Relaxed point defects in Cu4Al4Si7Se18 (C2)

Each is one defect in a periodic cell, named by the atoms that it adds and removes. Nearby atoms may have rearranged, and its site needn't be the most stable one. Unless it was free, the lattice is the bulk crystal's, which may come from another functional.

One Cu vacancy (Al16Cu15Se72Si28, charge -1), relaxed in r2SCAN+rVV10:
131
Lattice="10.9852 -10.6926 0.0092 -10.9852 -10.6926 -0.0092 -8.2546 0 -13.2802" pbc="T T T"
Si -2.762 -16.03 -13.273
Si -8.26 -10.678 -13.276
Se -10.844 -2.83 -13.258
Se -10.86 -13.518 -13.241
Se -16.353 -8.17 -13.25
Se -5.386 -8.159 -13.249
Si -6.833 -20.036 -11.891
Si -4.143 -17.438 -11.892
Si -12.326 -14.692 -11.891
Si -1.324 -14.684 -11.891
Si -9.634 -12.096 -11.894
Si 1.357 -12.091 -11.898
Si -6.825 -9.341 -11.885
Si -4.147 -6.743 -11.902
Se -8.258 -18.601 -10.783
Se -13.754 -13.256 -10.787
Se -2.757 -13.256 -10.783
Se -8.262 -7.927 -10.765
Se -10.968 -16.14 -10.72
Se -5.492 -16.036 -10.692
Se -8.239 -13.432 -10.664
Se -16.46 -10.793 -10.729
Se -5.479 -10.798 -10.712
Se -10.985 -10.701 -10.686
Se 0.002 -10.692 -10.69
Se -13.729 -8.082 -10.672
Se -2.753 -8.077 -10.662
Se -10.958 -5.449 -10.728
Se -5.505 -5.351 -10.693
Se -8.239 -2.73 -10.662
Cu -4.04 -14.684 -9.35
Cu -4.046 -4.002 -9.353
Al -6.806 -17.446 -9.252
Cu -9.695 -14.726 -9.269
Al -1.303 -12.108 -9.255
Cu -15.185 -9.382 -9.285
Cu -9.524 -9.37 -9.329
Cu -4.2 -9.38 -9.274
Cu 1.444 -9.334 -9.338
Al -6.8 -6.771 -9.253
Al -12.434 -6.634 -9.259
Cu -9.689 -4.034 -9.279
Al -12.291 -12.128 -9.25
Al -6.951 -11.989 -9.238
Al -1.467 -6.622 -9.242
Al -6.956 -1.274 -9.248
Se -8.247 -16.082 -7.907
Se -5.468 -13.355 -7.933
Se -13.75 -10.745 -7.917
Se -2.763 -10.748 -7.905
Se -10.962 -8.01 -7.939
Se 0.021 -7.987 -7.922
Se -8.261 -5.403 -7.907
Se -5.476 -2.657 -7.94
Se -5.455 -18.742 -7.767
Se -2.817 -16.02 -7.798
Se -10.957 -13.408 -7.751
Se 0.044 -13.392 -7.758
Se -8.328 -10.713 -7.766
Se 2.665 -10.666 -7.777
Se -5.459 -8.059 -7.756
Se -2.837 -5.328 -7.787
Si -6.87 -14.693 -6.666
Si -12.352 -9.375 -6.703
Si -1.369 -9.361 -6.705
Si -6.861 -4.022 -6.711
Si -1.395 -14.718 -6.557
Si -6.895 -9.393 -6.556
Si 4.092 -9.358 -6.537
Si -1.397 -4.054 -6.516
Se -2.808 -18.738 -5.506
Se -5.407 -16.033 -5.5
Se 2.689 -13.394 -5.496
Se -10.935 -10.677 -5.478
Se 0.063 -10.664 -5.476
Se -2.808 -8.057 -5.496
Se -5.433 -5.319 -5.477
Se -0.002 -16.1 -5.357
Se -8.325 -13.554 -5.394
Se -5.509 -10.772 -5.359
Se 5.497 -10.746 -5.354
Se -2.783 -13.357 -5.331
Se -8.28 -8.01 -5.343
Se 2.721 -7.986 -5.312
Se 0.002 -5.29 -5.252
Se -2.796 -2.641 -5.34
Al -1.462 -17.461 -4.002
Cu 1.438 -14.743 -3.987
Al -6.983 -12.165 -4.032
Al 4.041 -12.104 -4.004
Al -1.306 -11.972 -4.023
Cu -4.065 -9.414 -3.999
Cu 6.94 -9.394 -3.973
Al -1.439 -6.729 -4.043
Al -6.801 -6.636 -4.028
Al 4.188 -6.575 -3.982
Al -1.276 -1.332 -3.986
Cu -4.235 -14.688 -3.917
Cu -9.703 -9.354 -3.921
Cu 1.281 -9.329 -3.912
Cu -4.205 -3.985 -3.918
Se 0.105 -2.775 -2.722
Se -2.764 -16.035 -2.575
Se -0.014 -13.427 -2.613
Se -8.24 -10.697 -2.587
Se 2.731 -10.688 -2.571
Se -5.512 -8.09 -2.621
Se 5.484 -8.076 -2.611
Se 2.7 -5.388 -2.591
Se -2.765 -5.348 -2.577
Se 0.006 -18.604 -2.489
Se 2.713 -16.147 -2.54
Se 5.497 -13.251 -2.48
Se -5.486 -13.246 -2.485
Se -2.779 -10.803 -2.543
Se 8.216 -10.807 -2.538
Se -0.001 -7.893 -2.495
Si -1.426 -20.037 -1.382
Si -4.118 -17.441 -1.372
Si -6.94 -14.703 -1.418
Si 4.066 -14.683 -1.379
Si -9.627 -12.119 -1.427
Si 1.376 -12.092 -1.372
Si -1.422 -9.33 -1.395
Si -4.12 -6.749 -1.387
Si -5.504 -16.017 -0.01
Se 2.606 -13.514 -0.022
Si -10.975 -10.694 -0.022
Se -2.888 -8.17 -0.036
Se 8.112 -8.161 -0.014
Se 2.619 -2.805 -0.041
